Relaxed structures: Fddd InOF(011) on R-3m BaSiF6(10-10)

1 cell of InOF(011) on 1 of BaSiF6(10-10), with [01-1] along [0001]; the film is strained by +5.0% and +1.2% in the plane and −2.3% along its normal. The learned potential PET-MAD placed the film on the substrate, for up to three pairs of terminations. DFT then relaxed up to 6 Å on each side of the interface, with the rest of the substrate held and the rest of the film rigid, and the same atoms of each slab alone.

The interface (9 Ba, 78 F, 24 In, 24 O and 9 Si atoms), relaxed in r2SCAN+rVV10:
144
Lattice="6.9385 0 0 0 7.1311 0 0 0 51.84" pbc="T T F"
F 4.619 7.128 6.595
F 6.694 1.175 7.253
F 6.703 5.965 7.255
Si 5.69 0.002 7.889
Ba 2.178 0.002 8.07
F 4.68 1.203 8.616
F 4.688 5.926 8.618
F 0.153 3.567 8.718
F 6.655 0.005 9.334
F 2.195 2.389 9.255
F 2.198 4.743 9.254
Si 1.205 3.567 9.999
Ba 4.721 3.567 10.034
F 2.455 0 10.756
F 0.265 2.373 10.757
F 0.264 4.763 10.756
F 2.275 3.567 11.317
F 4.457 1.182 11.433
F 4.459 5.947 11.434
Si 3.466 0 12.128
Ba 6.924 0.003 12.096
F 2.47 1.187 12.811
F 4.782 3.566 12.812
F 2.47 5.944 12.811
F 4.469 0 13.496
F 6.782 2.378 13.498
F 6.782 4.753 13.498
Ba 2.313 3.566 14.184
Si 5.782 3.566 14.184
F 0.157 0 14.871
F 4.782 2.378 14.869
F 4.782 4.753 14.869
F 2.156 1.187 15.557
F 6.782 3.566 15.555
F 2.156 5.944 15.557
Si 1.156 0 16.242
Ba 4.626 0 16.242
F 0.157 1.187 16.928
F 2.47 3.566 16.93
F 0.157 5.944 16.928
F 2.156 0 17.613
F 4.469 2.378 17.615
F 4.469 4.753 17.615
Ba 0 3.566 18.301
Si 3.469 3.566 18.301
F 4.783 0 18.988
F 2.47 2.378 18.986
F 2.47 4.753 18.986
F 6.782 1.187 19.674
F 4.469 3.566 19.672
F 6.782 5.944 19.674
Si 5.785 0.001 20.359
Ba 2.313 7.127 20.352
F 4.787 1.185 21.047
F 4.788 5.947 21.047
F 0.094 3.542 21.142
F 6.789 0.001 21.72
F 2.097 2.353 21.734
F 2.104 4.74 21.714
Ba 4.586 3.573 22.413
Si 1.15 3.555 22.479
F 2.641 7.095 23.074
F 0.156 2.393 23.225
F 0.165 4.744 23.19
F 2.205 3.574 23.762
F 4.66 5.97 23.846
F 4.582 1.222 23.858
Ba 0.187 7.103 24.493
Si 3.578 7.125 24.475
F 2.576 1.148 25.15
F 2.679 5.927 25.169
F 4.625 0.041 25.88
F 0.271 5.487 26.468
O 6.847 1.231 27.256
O 3.342 2.873 27.402
In 4.614 1.218 27.721
In 1.163 2.859 27.747
F 2.601 0.162 27.939
F 6.007 3.687 28.1
In 0.577 6.513 28.246
In 4.043 4.624 28.335
O 5.201 6.439 28.608
O 1.789 4.681 28.68
F 1.217 1.978 29.64
F 4.676 1.873 29.706
O 0.531 6.436 30.412
O 4.043 4.691 30.467
In 1.76 4.632 30.837
In 5.23 6.512 30.813
F 3.218 0.145 31.177
F 6.735 3.766 31.174
In 1.267 1.03 31.504
In 4.752 2.956 31.511
O 5.955 1.104 31.879
O 2.483 2.872 31.864
F 1.865 5.558 32.744
F 5.34 5.559 32.745
O 1.247 1.112 33.628
O 4.717 2.876 33.628
In 5.923 1.069 34.002
In 2.453 2.919 34.004
F 3.932 0.218 34.318
F 0.473 3.784 34.339
In 5.418 4.632 34.652
In 1.95 6.488 34.652
O 3.154 4.679 35.025
O 6.62 6.441 35.026
F 2.546 1.994 35.913
F 6.009 1.993 35.912
O 5.391 4.678 36.797
O 1.923 6.442 36.796
In 3.13 4.635 37.171
In 6.598 6.485 37.172
F 4.617 0.218 37.507
F 1.138 3.783 37.486
In 2.624 1.067 37.82
In 6.095 2.923 37.821
O 0.36 1.114 38.193
O 3.826 2.875 38.195
F 3.215 5.558 39.08
F 6.691 5.559 39.082
O 2.597 1.112 39.965
O 6.068 2.876 39.964
In 3.782 2.961 40.31
In 0.358 1.063 40.361
F 1.777 3.723 40.648
F 5.402 0.037 40.697
In 6.783 4.67 40.954
In 3.327 6.514 41.036
O 4.471 4.681 41.347
O 1.136 6.456 41.47
F 4.034 1.746 42.038
F 0.278 1.946 42.271
O 6.73 4.696 43.052
O 3.372 6.389 43.326
In 4.578 4.601 43.48
F 2.699 3.525 43.559
In 1.024 6.464 43.689
In 3.933 1.247 44.056
In 0.584 2.967 44.109
F 5.895 0.022 44.194
O 1.771 1.199 44.488
O 5.274 2.841 44.464
F 1.126 4.879 45.183

The strained slab of Fddd InOF(011) alone (24 F, 24 In and 24 O atoms), relaxed in r2SCAN+rVV10:
72
Lattice="6.9385 0 0 0 7.1311 0 0 0 32" pbc="T T F"
F 0.503 4.857 6.744
O 6.791 1.19 7.436
O 3.296 2.823 7.467
F 2.656 0.001 7.724
In 1.039 2.956 7.815
In 4.633 1.23 7.862
In 0.598 6.456 8.239
F 5.877 3.525 8.391
In 3.987 4.585 8.443
O 5.187 6.374 8.585
O 1.835 4.683 8.868
F 1.35 1.933 9.648
F 4.542 1.717 9.877
O 0.484 6.444 10.45
O 4.099 4.666 10.567
In 5.234 6.501 10.876
In 1.781 4.655 10.961
F 3.153 0.021 11.222
F 6.793 3.693 11.273
In 1.257 1.05 11.555
In 4.777 2.945 11.601
O 5.955 1.092 11.963
O 2.501 2.864 11.952
F 1.869 5.551 12.831
F 5.344 5.552 12.832
O 1.251 1.105 13.715
O 4.722 2.869 13.715
In 5.928 1.062 14.089
In 2.458 2.912 14.091
F 3.936 0.211 14.405
F 0.477 3.777 14.426
In 5.423 4.625 14.739
In 1.954 6.481 14.739
O 3.158 4.672 15.112
O 6.624 6.434 15.114
F 2.55 1.987 16
F 6.013 1.985 15.999
O 5.396 4.671 16.884
O 1.928 6.435 16.883
In 3.134 4.628 17.258
In 6.602 6.478 17.259
F 4.622 0.211 17.594
F 1.142 3.776 17.573
In 2.629 1.06 17.907
In 6.099 2.916 17.908
O 0.364 1.107 18.28
O 3.83 2.868 18.282
F 3.22 5.551 19.167
F 6.695 5.552 19.169
O 2.602 1.105 20.052
O 6.072 2.869 20.051
In 0.363 1.056 20.448
In 3.787 2.954 20.398
F 1.781 3.716 20.735
F 5.406 0.03 20.784
In 6.788 4.663 21.041
In 3.331 6.506 21.123
O 4.475 4.674 21.434
O 1.14 6.449 21.557
F 4.038 1.739 22.125
F 0.282 1.939 22.358
O 6.734 4.689 23.139
O 3.377 6.382 23.413
F 2.704 3.518 23.646
In 4.582 4.594 23.568
In 1.029 6.457 23.776
In 3.937 1.24 24.143
In 0.588 2.96 24.196
F 5.9 0.015 24.281
O 1.776 1.192 24.575
O 5.279 2.834 24.551
F 1.13 4.872 25.27
